Relaxed structures from a DFT study of these cases:
- HfCl4 adsorbed on a full inhibitor layer of 3-hexyne (bound by hexyne + H* → C6H11*; 2.5 per nm²) on amorphous HfO2 with 6.7 OH per nm²
- the reaction O-H* + HfCl4 → O-HfCl3* + HCl at a full inhibitor layer of 3-hexyne (bound by hexyne + H* → C6H11*; 2.5 per nm²) on amorphous HfO2 with 6.7 OH per nm²
- the reaction HfCl4 → HfCl3* + Cl* at a full inhibitor layer of 3-hexyne (bound by hexyne + H* → C6H11*; 2.5 per nm²) on amorphous HfO2 with 6.7 OH per nm²
- the reaction O-[C6H11]* + HfCl4 → O-HfCl3* + [C6H11]Cl at a full inhibitor layer of 3-hexyne (bound by hexyne + H* → C6H11*; 2.5 per nm²) on amorphous HfO2 with 6.7 OH per nm²
- HfCl4 adsorbed on a full inhibitor layer of 3-hexyne (bound by hexyne + H* → C6H11*; 2.5 per nm²), less one molecule per cell, on amorphous HfO2 with 6.7 OH per nm²
- the reaction O-H* + HfCl4 → O-HfCl3* + HCl at a full inhibitor layer of 3-hexyne (bound by hexyne + H* → C6H11*; 2.5 per nm²), less one molecule per cell, on amorphous HfO2 with 6.7 OH per nm²
- the reaction O-[C6H11]* + HfCl4 → O-HfCl3* + [C6H11]Cl at a full inhibitor layer of 3-hexyne (bound by hexyne + H* → C6H11*; 2.5 per nm²), less one molecule per cell, on amorphous HfO2 with 6.7 OH per nm²

They can include metastable forms and reference structures, such as a clean host or a free molecule. Learned potentials proposed many of the starting structures, and made any amorphous part.

A slab (C18Cl3H43Hf29O63), relaxed in r2SCAN+rVV10 with the first 49 atoms held:
156
Lattice="11.0452 0 0 -0.3012 10.8186 0 0 0 32.5" pbc="T T F"
H 3.936 6.808 6
O 4.147 7.473 6.655
H 0.503 1.544 7.021
H 2.618 3.776 7.005
O 1.034 0.885 7.479
O 1.971 3.436 7.627
H 6.892 8.544 7.691
O 1.544 9.102 7.869
O 9.528 8.735 8.066
Hf 3.057 7.979 8.209
H 4.377 10.627 8.22
O 2.018 6.307 8.3
O 4.565 9.685 8.312
O 6.901 8.257 8.61
Hf -0.088 9.996 8.559
O 10.165 4.413 8.75
Hf 2.333 1.742 8.914
O 4.261 1.958 8.916
Hf 1.026 4.792 8.981
H 6.879 6.044 8.958
O 9.872 0.572 9.287
O 6.962 5.309 9.578
O 7.571 2.533 9.751
Hf 8.725 8.243 9.782
O 1.72 0.124 9.932
Hf 5.617 9.168 10.042
O 1.548 3.061 10.13
Hf 8.717 4.309 10.109
O 3.958 7.954 10.117
Hf 5.618 2.347 10.356
O 9.403 6.454 10.389
O 10.53 9.066 10.431
O 5.564 0.263 10.567
Hf 8.797 1.012 10.78
O 7.66 9.826 10.836
O 0.983 5.385 10.872
O 5.046 4.194 10.951
O 6.887 7.56 10.973
O 9.74 2.813 11.216
Hf 6.206 5.764 11.69
O 1.466 8.172 11.661
Hf 0.733 10.249 11.7
Hf -0.152 6.857 11.828
Hf 0.517 3.438 11.92
O 7.726 4.499 11.956
O 4.279 2.079 12.061
O 6.846 1.814 12.203
Hf 3.387 7.977 12.179
O 5.192 9.052 12.168
O 9.939 0.162 12.271
O 0.97 1.469 12.337
O 4.169 6.113 12.333
O 10.294 5.039 12.59
O 2.792 10.176 12.557
Hf 5.191 0.318 12.656
Hf 7.391 8.678 12.746
Hf 4.023 3.993 12.782
O 9.418 8.095 12.809
O 2.08 3.85 13.165
O 6.783 6.872 13.459
O 6.712 10.435 13.491
Hf 7.443 3.128 13.63
O 5.763 4.295 13.639
O 0.443 9.898 13.727
O 0.435 6.851 13.894
Hf 10.758 1.055 13.982
O 10.952 3.142 14.201
O 3.025 8.107 14.248
O 8.84 1.743 14.299
O 4.427 0.17 14.534
Hf 10.241 5.137 14.572
Hf 2.262 10.084 14.727
O 8.274 4.735 14.792
Hf 10.168 8.608 14.754
H 5.733 5.131 14.857
O 7.925 8.74 14.876
O 6.476 1.79 14.954
O 3.206 5.201 14.954
O 1.54 1.213 15.066
Hf 1.813 3.286 15.145
Hf 7.887 0.149 15.155
O 3.854 2.869 15.201
Hf 7.516 6.693 15.392
Hf 1.921 6.812 15.363
O 9.61 10.519 15.383
O 9.556 6.829 15.592
O 0.785 5.028 15.788
O 5.778 5.611 15.771
O 0.99 8.596 15.867
Hf 4.889 1.351 16.131
Hf 4.192 4.644 16.608
O 3.09 10.639 16.642
O 6.579 0.06 16.788
O 5.54 3.121 17.082
O 3.111 6.449 17.133
O 2.474 3.524 17.234
O 7.255 7.359 17.24
H 6.162 10.114 17.39
H 2.547 10.693 17.434
H 1.04 1.477 17.529
H 9.498 8.698 17.738
H 4.907 8.154 17.772
Cl 8.381 3.654 17.987
H 0.488 5.999 17.985
H 3.138 6.933 17.964
C 1.545 3.369 18.236
C 0.839 2.232 18.289
C 6.896 7.999 18.345
H 8.659 10.138 18.348
C 5.618 8.376 18.567
C 9.088 9.174 18.631
Hf 6.242 3.181 18.912
O 4.85 4.739 18.905
Cl 4.496 1.362 18.987
H 10.056 1.373 18.961
H 10.422 5.086 18.988
C 0.368 5.539 18.964
H 3.121 9.377 19.021
C 1.452 4.492 19.232
H 2.427 4.979 19.262
C 8.039 8.273 19.281
H 9.916 9.365 19.315
C 10.945 1.846 19.386
H 7.055 5.708 19.537
H 8.518 7.32 19.533
H 0.409 6.324 19.725
H 0.96 0.002 19.839
H 3.215 7.805 19.824
H 10.578 2.724 19.921
C 3.548 8.848 19.875
C 5.069 8.934 19.853
H 5.364 9.976 20.011
H 1.286 4.061 20.224
C 5.215 4.99 20.206
H 7.672 8.723 20.206
C 0.57 0.878 20.365
C 6.495 5.387 20.416
H 5.469 8.374 20.707
Cl 7.177 1.95 20.788
H 3.125 9.28 20.784
H 1.418 1.355 20.864
H 3.563 3.841 20.868
H 9.183 5.844 21.014
H 10.91 0.534 21.125
H 2.811 6.206 21.187
C 4.254 4.577 21.284
H 8.788 4.178 21.446
C 8.64 5.221 21.727
C 7.154 5.571 21.744
C 3.486 5.744 21.906
H 7.036 6.621 22.042
H 4.827 4.068 22.063
H 4.168 6.513 22.272
H 6.64 4.978 22.504
H 2.887 5.39 22.746
H 9.077 5.38 22.713

A slab (C18H44Hf28O63), relaxed in r2SCAN+rVV10 with the first 49 atoms held:
153
Lattice="11.0452 0 0 -0.3012 10.8186 0 0 0 30" pbc="T T F"
H 3.936 6.808 6
O 4.147 7.473 6.655
H 0.503 1.544 7.021
H 2.618 3.776 7.005
O 1.034 0.885 7.479
O 1.971 3.436 7.627
H 6.892 8.544 7.691
O 1.544 9.102 7.87
O 9.528 8.735 8.066
Hf 3.057 7.979 8.209
H 4.377 10.627 8.22
O 2.018 6.307 8.3
O 4.565 9.685 8.312
O 6.901 8.257 8.61
Hf -0.088 9.996 8.559
O 10.165 4.413 8.75
Hf 2.333 1.742 8.914
O 4.261 1.958 8.916
Hf 1.026 4.792 8.981
H 6.879 6.044 8.958
O 9.872 0.572 9.287
O 6.962 5.309 9.578
O 7.571 2.533 9.751
Hf 8.725 8.243 9.782
O 1.72 0.124 9.932
Hf 5.617 9.168 10.042
O 1.548 3.061 10.13
Hf 8.717 4.309 10.109
O 3.958 7.954 10.117
Hf 5.618 2.347 10.356
O 9.403 6.454 10.389
O 10.53 9.066 10.431
O 5.564 0.263 10.567
Hf 8.797 1.012 10.78
O 7.66 9.826 10.836
O 0.983 5.385 10.872
O 5.046 4.194 10.951
O 6.887 7.56 10.973
O 9.74 2.813 11.216
Hf 6.206 5.764 11.69
O 1.466 8.172 11.661
Hf 0.733 10.249 11.7
Hf -0.152 6.857 11.828
Hf 0.517 3.438 11.92
O 7.726 4.499 11.956
O 4.279 2.079 12.061
O 6.846 1.814 12.203
Hf 3.387 7.977 12.179
O 5.192 9.052 12.168
O 9.954 0.158 12.26
O 0.973 1.481 12.326
O 4.173 6.119 12.337
Hf 5.149 0.303 12.635
O 10.298 5.043 12.605
O 2.787 10.185 12.554
Hf 4.064 4.002 12.82
O 9.401 8.09 12.783
Hf 7.38 8.712 12.755
O 2.091 3.905 13.168
O 6.733 6.891 13.479
O 6.679 10.471 13.501
Hf 7.46 3.144 13.571
O 5.81 4.3 13.603
O 0.434 9.899 13.727
O 0.372 6.887 13.935
Hf 10.774 1.058 13.971
O 8.849 1.722 14.239
O -0.079 3.152 14.219
O 3.009 8.111 14.239
O 4.45 0.11 14.542
Hf 10.239 5.155 14.589
Hf 10.135 8.597 14.744
O 8.291 4.677 14.825
O 7.96 8.785 14.824
Hf 2.242 10.09 14.753
O 1.592 1.223 15.007
O 6.543 1.931 15.062
Hf 1.846 3.327 15.131
O 3.245 5.227 15.063
Hf 7.912 0.155 15.15
O 3.904 2.886 15.195
Hf 7.391 6.592 15.347
Hf 1.937 6.821 15.39
O 9.632 10.54 15.411
O 9.407 6.827 15.618
O 0.78 5.061 15.794
H 6.525 4.242 15.936
O 0.985 8.624 15.871
Hf 4.909 1.365 16.053
O 6.134 5.07 16.252
H 9.112 2.276 16.66
O 3.069 10.745 16.703
O 6.577 0.075 16.754
Hf 4.163 4.652 16.831
O 6.486 7.603 16.809
H 0.631 1.694 16.93
O 2.402 3.472 17.235
O 3.042 6.507 17.154
H 6.115 10.105 17.319
H 2.744 0.044 17.424
O 4.989 2.776 17.594
C 9.027 2.584 17.707
H 9.015 3.678 17.699
H 4.525 8.787 17.697
C 0.454 2.321 17.803
H 3.238 6.937 17.991
H 8.067 2.23 18.093
C 1.364 3.267 18.094
C 6.406 8.043 18.069
H 8.491 8.094 18.147
C 10.215 2.058 18.522
H 5.432 2.881 18.454
C 5.288 8.691 18.47
H 10.095 0.978 18.665
H 6.839 4.137 18.654
O 4.615 5.278 18.721
H 7.781 6.666 18.848
C 7.687 7.759 18.815
H 4.557 0.397 19.091
H 1.901 5.023 19.157
C 1.382 4.081 19.349
H 10.209 2.507 19.518
H 6.231 0.368 19.64
H 0.361 4.325 19.648
C 6.497 4.26 19.679
C 5.337 4.952 19.799
C 4.915 9.266 19.806
C 4.928 10.799 19.845
H 9.155 4.898 19.944
H 3.9 8.93 20.052
H 3.116 3.082 20.203
C 7.923 8.334 20.202
H 7.757 9.413 20.231
H 7.837 2.791 20.401
C 2.079 3.303 20.472
H 8.959 8.151 20.497
H 1.567 2.356 20.648
H 5.551 8.885 20.601
C 7.465 3.773 20.717
H 4.909 0.358 20.819
C 8.668 4.702 20.903
H 3.63 5.406 20.933
H 4.853 6.632 20.925
C 4.708 5.55 21.035
H 7.287 7.867 20.955
H 8.355 5.666 21.309
H 2.083 3.868 21.406
H 9.411 4.269 21.579
H 6.982 3.605 21.678
C 5.148 5.117 22.424
H 5.01 4.045 22.576
H 6.193 5.359 22.624
H 4.546 5.636 23.172

A slab (C18Cl4H44Hf29O63), relaxed in r2SCAN+rVV10 with the first 49 atoms held:
158
Lattice="11.0452 0 0 -0.3012 10.8186 0 0 0 32.5" pbc="T T F"
H 3.936 6.808 6
O 4.147 7.473 6.655
H 0.503 1.544 7.021
H 2.618 3.776 7.005
O 1.034 0.885 7.479
O 1.971 3.436 7.627
H 6.892 8.544 7.691
O 1.544 9.102 7.869
O 9.528 8.735 8.066
Hf 3.057 7.979 8.209
H 4.377 10.627 8.22
O 2.018 6.307 8.3
O 4.565 9.685 8.312
O 6.901 8.257 8.61
Hf -0.088 9.996 8.559
O 10.165 4.413 8.75
Hf 2.333 1.742 8.914
O 4.261 1.958 8.916
Hf 1.026 4.792 8.981
H 6.879 6.044 8.958
O 9.872 0.572 9.287
O 6.962 5.309 9.578
O 7.571 2.533 9.751
Hf 8.725 8.243 9.782
O 1.72 0.124 9.932
Hf 5.617 9.168 10.042
O 1.548 3.061 10.13
Hf 8.717 4.309 10.109
O 3.958 7.954 10.117
Hf 5.618 2.347 10.356
O 9.403 6.454 10.389
O 10.53 9.066 10.431
O 5.564 0.263 10.567
Hf 8.797 1.012 10.78
O 7.66 9.826 10.836
O 0.983 5.385 10.872
O 5.046 4.194 10.951
O 6.887 7.56 10.973
O 9.74 2.813 11.216
Hf 6.206 5.764 11.69
O 1.466 8.172 11.661
Hf 0.733 10.249 11.7
Hf -0.152 6.857 11.828
Hf 0.517 3.438 11.92
O 7.726 4.499 11.956
O 4.279 2.079 12.061
O 6.846 1.814 12.203
Hf 3.387 7.977 12.179
O 5.192 9.052 12.168
O 10 0.161 12.218
O 1.011 1.501 12.335
O 4.138 6.121 12.347
O 2.793 10.192 12.523
Hf 5.235 0.323 12.605
O 10.377 5.056 12.688
O 9.377 8.102 12.737
Hf 4.057 3.966 12.761
Hf 7.354 8.699 12.773
O 2.129 3.958 13.281
O 6.696 6.887 13.487
O 6.687 10.488 13.5
Hf 7.423 3.159 13.619
O 5.752 4.328 13.609
O 0.462 9.861 13.727
Hf 10.749 1.062 13.941
O 0.386 6.944 14.005
O 8.83 1.723 14.173
O -0.071 3.117 14.261
O 2.941 8.185 14.268
O 4.405 0.27 14.437
O 8.283 4.703 14.615
Hf 2.305 10.163 14.629
Hf 10.266 5.15 14.729
Hf 10.045 8.602 14.689
O 7.942 8.839 14.797
O 1.579 1.162 15.009
O 6.553 1.907 15.092
Hf 7.939 0.157 15.165
O 3.921 2.968 15.242
Hf 1.813 3.177 15.194
Hf 7.356 6.442 15.346
O 9.654 10.56 15.309
Hf 1.965 6.848 15.456
O 9.332 6.863 15.471
O 3.588 5.713 15.615
O 1.005 5.049 15.71
Hf 4.949 1.296 16.063
O 0.792 8.605 16.089
O 6.313 4.818 16.432
O 3.153 10.634 16.595
O 6.176 10.738 16.641
H 7.051 4.304 16.81
Hf 4.342 4.416 16.835
O 6.439 7.481 16.773
H 8.858 2.243 16.923
H 0.576 1.474 16.966
O 2.403 3.231 17.222
H 6.072 9.954 17.224
Cl 9.41 4.682 17.283
H 9.093 0.502 17.353
H 2.647 10.705 17.418
O 2.223 7.216 17.553
C 8.971 1.517 17.733
O 5.05 2.525 17.722
H 4.657 8.912 17.722
C 0.402 2.127 17.82
Cl 9.449 9.086 17.98
C 1.351 3.037 18.108
H 2.823 6.662 18.094
C 6.31 7.727 18.093
Hf 0.692 8.488 18.134
H 8.059 1.535 18.333
H 8.228 6.918 18.347
C 5.347 8.585 18.501
C 10.188 1.86 18.597
O 4.187 5.312 18.6
H 5.009 2.487 18.684
H 6.938 5.893 18.845
C 7.291 6.927 18.902
H 1.472 4.936 18.983
H 9.925 2.728 19.189
H 5.373 0.403 19.273
H 10.347 1.025 19.293
C 1.511 3.894 19.316
Cl 1.64 10.318 19.261
H 6.078 3.931 19.396
H 2.549 3.724 19.624
C 4.534 5.184 19.918
C 5.077 9.135 19.87
H 6.628 10.659 19.881
Cl 0.252 7.067 19.967
C 5.547 10.585 20.025
H 4 9.111 20.061
C 5.554 4.37 20.244
H 3.677 7.038 20.326
H 10.664 4.115 20.37
C 7.585 7.267 20.354
C 0.617 3.711 20.532
H 7.841 8.32 20.485
H 5.536 8.531 20.647
H 8.205 4.062 20.744
H 2.639 5.702 20.67
H 8.445 6.681 20.681
H 7.463 2.463 20.777
H 0.534 2.663 20.824
C 3.669 6.045 20.787
H 5.598 0.166 21.011
H 6.752 7.022 21.014
C 7.564 3.4 21.332
H 1.048 4.257 21.374
C 6.199 4.045 21.564
H 5.574 3.363 22.153
H 6.327 4.939 22.177
H 8.071 3.18 22.273
C 3.989 6.174 22.267
H 4.96 6.639 22.438
H 3.235 6.804 22.74
H 3.981 5.209 22.774

A slab (C18Cl4H44Hf29O63), relaxed in r2SCAN+rVV10 with the first 49 atoms held:
158
Lattice="11.0452 0 0 -0.3012 10.8186 0 0 0 32.5" pbc="T T F"
H 3.936 6.808 6
O 4.147 7.473 6.655
H 0.503 1.544 7.021
H 2.618 3.776 7.005
O 1.034 0.885 7.479
O 1.971 3.436 7.627
H 6.892 8.544 7.691
O 1.544 9.102 7.869
O 9.528 8.735 8.066
Hf 3.057 7.979 8.209
H 4.377 10.627 8.22
O 2.018 6.307 8.3
O 4.565 9.685 8.312
O 6.901 8.257 8.61
Hf -0.088 9.996 8.559
O 10.165 4.413 8.75
Hf 2.333 1.742 8.914
O 4.261 1.958 8.916
Hf 1.026 4.792 8.981
H 6.879 6.044 8.958
O 9.872 0.572 9.287
O 6.962 5.309 9.578
O 7.571 2.533 9.751
Hf 8.725 8.243 9.782
O 1.72 0.124 9.932
Hf 5.617 9.168 10.042
O 1.548 3.061 10.13
Hf 8.717 4.309 10.109
O 3.958 7.954 10.117
Hf 5.618 2.347 10.356
O 9.403 6.454 10.389
O 10.53 9.066 10.431
O 5.564 0.263 10.567
Hf 8.797 1.012 10.78
O 7.66 9.826 10.836
O 0.983 5.385 10.872
O 5.046 4.194 10.951
O 6.887 7.56 10.973
O 9.74 2.813 11.216
Hf 6.206 5.764 11.69
O 1.466 8.172 11.661
Hf 0.733 10.249 11.7
Hf -0.152 6.857 11.828
Hf 0.517 3.438 11.92
O 7.726 4.499 11.956
O 4.279 2.079 12.061
O 6.846 1.814 12.203
Hf 3.387 7.977 12.179
O 5.192 9.052 12.168
O 9.996 0.166 12.226
O 4.128 6.125 12.342
O 1.014 1.493 12.351
O 2.777 10.201 12.54
Hf 5.238 0.337 12.617
O 10.373 5.047 12.678
Hf 7.357 8.697 12.744
Hf 4.064 3.957 12.801
O 9.38 8.08 12.761
O 2.116 3.986 13.272
O 6.659 6.924 13.459
O 6.708 10.467 13.491
Hf 7.428 3.193 13.609
O 5.779 4.374 13.596
O 0.445 9.866 13.741
Hf 10.749 1.067 13.964
O 0.369 6.9 14.007
O 8.829 1.755 14.179
O -0.032 3.121 14.22
O 2.925 8.182 14.264
O 4.424 0.196 14.463
O 8.268 4.866 14.508
Hf 2.289 10.146 14.645
Hf 10.243 5.086 14.706
Hf 10.046 8.582 14.706
O 7.933 8.758 14.814
O 6.487 1.879 14.98
O 3.965 2.979 14.985
Hf 7.893 0.206 15.144
O 1.564 1.19 15.072
Hf 1.879 3.201 15.176
Hf 7.402 6.645 15.316
O 9.589 10.549 15.292
O 3.564 5.605 15.415
Hf 1.973 6.786 15.398
O 9.418 6.834 15.662
O 0.977 4.985 15.782
Hf 4.852 1.361 16.039
O 0.771 8.606 16.034
O 6.516 5.008 16.411
H 7.284 4.399 16.574
O 3.123 10.66 16.623
O 6.486 0.06 16.676
Hf 4.558 4.495 16.672
O 6.3 7.595 16.71
Cl 9.188 3.609 16.92
O 2.923 3.051 17.15
H 6.082 10.106 17.28
O 2.305 7.241 17.406
H 2.616 10.674 17.446
O 5.565 2.739 17.452
H 6.529 2.744 17.539
H 0.589 3.719 17.725
H 4.637 9.047 17.839
H 2.916 6.648 17.908
C 6.312 7.856 18.035
Hf 0.617 8.342 18.02
Cl 9.583 9.513 18.101
H 8.309 7.212 18.16
O 4.135 5.441 18.349
C 2.32 2.845 18.416
C 5.404 8.722 18.543
C 1.051 3.225 18.574
H 7.127 6.027 18.619
C 7.392 7.082 18.744
H 9.886 1.585 18.861
H 3.509 1.182 18.962
Cl -0.178 6.409 19.053
H 4.218 2.724 19.302
H 5.853 0.575 19.401
C 3.275 2.181 19.358
H 6.01 4.225 19.386
Cl 1.781 9.758 19.486
H 10.43 3.859 19.68
C 4.372 5.409 19.71
C 10.447 1.729 19.785
C 0.134 3.07 19.755
H 0.095 0.892 19.884
C 5.301 9.287 19.932
H 7.05 10.585 19.853
H 3.3 7.187 19.977
C 5.983 10.654 20.082
C 5.418 4.706 20.161
H 2.359 5.732 20.206
C 7.701 7.337 20.21
H 4.244 9.404 20.184
C 3.328 6.192 20.441
H 7.938 8.383 20.405
H 8.573 6.747 20.493
H 9.743 1.692 20.621
H 0.661 3.23 20.696
H 5.709 8.608 20.675
C 2.898 2.056 20.825
H 7.178 2.764 20.946
H 6.877 7.032 20.852
H 1.984 1.487 20.985
H 8 4.323 20.983
H 6.176 0.219 21.1
H 2.78 3.042 21.278
H 3.706 1.543 21.351
C 7.259 3.705 21.496
C 5.907 4.414 21.553
C 3.475 6.362 21.944
H 5.193 3.776 22.086
H 5.999 5.324 22.151
H 4.392 6.893 22.2
H 2.637 6.949 22.324
H 7.636 3.48 22.495
H 3.476 5.407 22.469

A slab (C18H44Hf28O63), relaxed in r2SCAN+rVV10 with the first 49 atoms held:
153
Lattice="11.0452 0 0 -0.3012 10.8186 0 0 0 30" pbc="T T F"
H 3.936 6.808 6
O 4.147 7.473 6.655
H 0.503 1.544 7.021
H 2.618 3.776 7.005
O 1.034 0.885 7.479
O 1.971 3.436 7.627
H 6.892 8.544 7.691
O 1.544 9.102 7.87
O 9.528 8.735 8.066
Hf 3.057 7.979 8.209
H 4.377 10.627 8.22
O 2.018 6.307 8.3
O 4.565 9.685 8.312
O 6.901 8.257 8.61
Hf -0.088 9.996 8.559
O 10.165 4.413 8.75
Hf 2.333 1.742 8.914
O 4.261 1.958 8.916
Hf 1.026 4.792 8.981
H 6.879 6.044 8.958
O 9.872 0.572 9.287
O 6.962 5.309 9.578
O 7.571 2.533 9.751
Hf 8.725 8.243 9.782
O 1.72 0.124 9.932
Hf 5.617 9.168 10.042
O 1.548 3.061 10.13
Hf 8.717 4.309 10.109
O 3.958 7.954 10.117
Hf 5.618 2.347 10.356
O 9.403 6.454 10.389
O 10.53 9.066 10.431
O 5.564 0.263 10.567
Hf 8.797 1.012 10.78
O 7.66 9.826 10.836
O 0.983 5.385 10.872
O 5.046 4.194 10.951
O 6.887 7.56 10.973
O 9.74 2.813 11.216
Hf 6.206 5.764 11.69
O 1.466 8.172 11.661
Hf 0.733 10.249 11.7
Hf -0.152 6.857 11.828
Hf 0.517 3.438 11.92
O 7.726 4.499 11.956
O 4.279 2.079 12.061
O 6.846 1.814 12.203
Hf 3.387 7.977 12.179
O 5.192 9.052 12.168
O 9.954 0.187 12.249
O 4.171 6.111 12.342
O 0.989 1.505 12.354
O 2.784 10.172 12.516
Hf 5.149 0.293 12.624
O 10.305 5.033 12.589
O 9.374 8.098 12.742
Hf 4.06 3.982 12.769
Hf 7.37 8.698 12.758
O 2.124 3.951 13.277
O 6.73 6.86 13.47
O 6.663 10.467 13.502
Hf 7.434 3.135 13.598
O 5.762 4.276 13.645
O 0.405 9.933 13.694
O 0.329 6.917 13.929
Hf 10.743 1.066 13.981
O 8.821 1.721 14.249
O -0.087 3.153 14.232
O 2.974 8.14 14.251
O 4.37 0.187 14.489
Hf 10.278 5.178 14.566
Hf 10.121 8.593 14.719
Hf 2.2 10.047 14.729
O 8.326 4.645 14.799
O 7.939 8.767 14.813
O 1.524 1.22 15.098
O 6.529 1.884 15.113
Hf 7.902 0.124 15.153
Hf 1.811 3.233 15.2
O 3.907 2.885 15.277
Hf 7.4 6.533 15.335
O 3.442 5.515 15.44
O 9.605 10.536 15.386
O 9.394 6.812 15.61
Hf 1.929 6.888 15.553
O 0.849 5.072 15.734
O 0.884 8.722 15.796
Hf 4.913 1.236 16.078
H 6.867 4.145 16.267
O 6.342 4.941 16.432
O 3.116 10.572 16.669
O 6.226 10.753 16.728
Hf 4.337 4.425 16.76
O 6.475 7.544 16.766
H 8.811 2.849 17.163
O 2.4 3.437 17.245
H 6.073 9.943 17.259
H 0.014 4.029 17.388
O 2.383 7.28 17.433
H 2.732 10.155 17.446
H 9.478 1.265 17.578
O 5.106 2.585 17.669
H 4.515 8.61 17.73
H 2.986 6.726 17.946
C 9.064 2.186 17.999
C 6.375 7.827 18.076
C 1.549 2.972 18.227
C 0.247 3.299 18.156
H 8.461 7.854 18.304
H 8.14 1.94 18.528
O 4.207 5.311 18.523
C 5.267 8.467 18.504
H 2.731 1.288 18.633
H 5.393 2.644 18.587
H 7.715 6.31 18.594
C 7.611 7.381 18.814
C 10.093 2.847 18.928
C 2.299 2.116 19.206
H 4.832 0.2 19.315
H 9.621 3.725 19.389
H 3.163 2.713 19.524
H 6.282 4.467 19.529
H 10.336 2.165 19.739
C 4.352 5.093 19.848
C 4.873 8.94 19.87
H 3.806 8.724 20.003
H 6.143 10.706 19.956
C 5.086 10.447 20.065
H 0.823 0.844 20.183
H 2.842 6.482 20.205
C 5.516 4.583 20.297
H 2.297 4.841 20.252
C 7.734 7.595 20.314
C 1.59 1.576 20.437
C 3.111 5.493 20.595
H 8.716 7.253 20.646
H 7.642 8.647 20.587
H 5.391 8.397 20.658
H 6.981 7.026 20.86
H 1.125 2.374 21.02
H 7.237 2.577 21.043
H 2.318 1.076 21.079
H 4.749 10.777 21.052
H 8.063 4.124 21.228
C 7.291 3.481 21.657
C 5.946 4.201 21.689
C 3.153 5.542 22.114
H 5.207 3.553 22.167
H 6.036 5.081 22.336
H 2.211 5.944 22.491
H 3.955 6.19 22.47
H 3.29 4.557 22.559
H 7.613 3.189 22.658

A slab (C18H44Hf28O63), relaxed in r2SCAN+rVV10 with the first 49 atoms held:
153
Lattice="11.0452 0 0 -0.3012 10.8186 0 0 0 30" pbc="T T F"
H 3.936 6.808 6
O 4.147 7.473 6.655
H 0.503 1.544 7.021
H 2.618 3.776 7.005
O 1.034 0.885 7.479
O 1.971 3.436 7.627
H 6.892 8.544 7.691
O 1.544 9.102 7.87
O 9.528 8.735 8.066
Hf 3.057 7.979 8.209
H 4.377 10.627 8.22
O 2.018 6.307 8.3
O 4.565 9.685 8.312
O 6.901 8.257 8.61
Hf -0.088 9.996 8.559
O 10.165 4.413 8.75
Hf 2.333 1.742 8.914
O 4.261 1.958 8.916
Hf 1.026 4.792 8.981
H 6.879 6.044 8.958
O 9.872 0.572 9.287
O 6.962 5.309 9.578
O 7.571 2.533 9.751
Hf 8.725 8.243 9.782
O 1.72 0.124 9.932
Hf 5.617 9.168 10.042
O 1.548 3.061 10.13
Hf 8.717 4.309 10.109
O 3.958 7.954 10.117
Hf 5.618 2.347 10.356
O 9.403 6.454 10.389
O 10.53 9.066 10.431
O 5.564 0.263 10.567
Hf 8.797 1.012 10.78
O 7.66 9.826 10.836
O 0.983 5.385 10.872
O 5.046 4.194 10.951
O 6.887 7.56 10.973
O 9.74 2.813 11.216
Hf 6.206 5.764 11.69
O 1.466 8.172 11.661
Hf 0.733 10.249 11.7
Hf -0.152 6.857 11.828
Hf 0.517 3.438 11.92
O 7.726 4.499 11.956
O 4.279 2.079 12.061
O 6.846 1.814 12.203
Hf 3.387 7.977 12.179
O 5.192 9.052 12.168
O 9.956 0.17 12.266
O 0.982 1.484 12.331
O 4.176 6.118 12.344
Hf 5.172 0.303 12.638
O 10.293 5.043 12.595
O 2.789 10.185 12.56
Hf 7.387 8.696 12.749
Hf 4.045 3.968 12.812
O 9.405 8.1 12.798
O 2.083 3.949 13.142
O 6.753 6.889 13.476
O 6.711 10.465 13.483
Hf 7.488 3.147 13.584
O 5.808 4.311 13.6
O 0.444 9.907 13.729
O 0.386 6.881 13.925
Hf 10.788 1.066 13.983
O -0.063 3.16 14.206
O 8.866 1.749 14.28
O 2.996 8.103 14.251
O 4.482 0.059 14.54
Hf 10.234 5.167 14.581
O 8.281 4.731 14.802
Hf 10.15 8.613 14.755
Hf 2.257 10.086 14.755
H 5.762 4.908 14.939
O 7.932 8.77 14.855
O 1.585 1.233 15.024
O 6.526 1.893 14.978
O 3.902 2.856 15.01
Hf 7.906 0.162 15.144
Hf 1.854 3.354 15.115
O 3.167 5.211 15.091
Hf 7.446 6.672 15.381
Hf 1.904 6.819 15.404
O 9.623 10.541 15.405
O 9.479 6.845 15.621
O 0.743 5.043 15.823
O 5.851 5.35 15.863
O 0.978 8.646 15.875
Hf 4.89 1.413 15.985
O 3.109 10.776 16.694
O 6.593 0.139 16.763
Hf 4.174 4.755 16.863
H 1.085 1.301 17.127
H 9.24 2.765 17.083
H 7.714 3.655 17.109
O 6.917 7.481 17.107
O 2.446 3.457 17.192
O 2.97 6.542 17.194
H 6.143 10.174 17.34
H 2.804 0.13 17.425
O 5.08 2.872 17.506
H 4.73 8.719 17.473
C 8.583 3.379 17.706
H 9.128 4.288 17.972
H 3.201 7.02 17.996
C 1.084 1.771 18.108
H 9.278 7.794 18.147
C 1.762 2.923 18.251
H 5.558 2.881 18.343
C 6.513 7.992 18.262
C 5.341 8.658 18.372
H 0.832 9.862 18.585
H 7.662 1.676 18.654
O 4.721 5.414 18.655
H 10.419 0.758 18.868
H 8.86 9.359 18.856
C 8.171 2.599 18.957
C 8.884 8.281 19.041
H 4.781 0.453 19.068
H 5.51 5.048 19.072
C 0.395 1.001 19.187
H 2.116 4.74 19.28
C 7.487 7.755 19.38
H 9.06 2.291 19.513
C 1.859 3.708 19.529
H 7.542 6.671 19.546
C 0.817 10.498 19.477
H 3.659 8.973 19.627
C 4.736 9.184 19.642
H 1.85 10.684 19.783
H 6.29 0.121 19.923
C 7.319 3.355 19.865
H 9.579 8.096 19.86
C 4.926 10.686 19.877
H 0.878 3.729 20.011
H 0.312 1.587 20.106
H 3.886 3.13 20.055
H 7.127 8.21 20.303
H 0.321 9.937 20.273
C 2.891 3.139 20.503
H 5.128 8.637 20.504
C 6.671 3.997 20.658
H 4.762 0.19 20.811
H 2.639 2.116 20.788
H 4.997 5.113 21.233
H 2.934 3.745 21.411
C 5.929 4.741 21.667
H 6.509 5.629 21.942
H 5.046 3.024 22.657
C 5.635 3.904 22.916
H 6.561 3.566 23.381
H 5.076 4.493 23.643
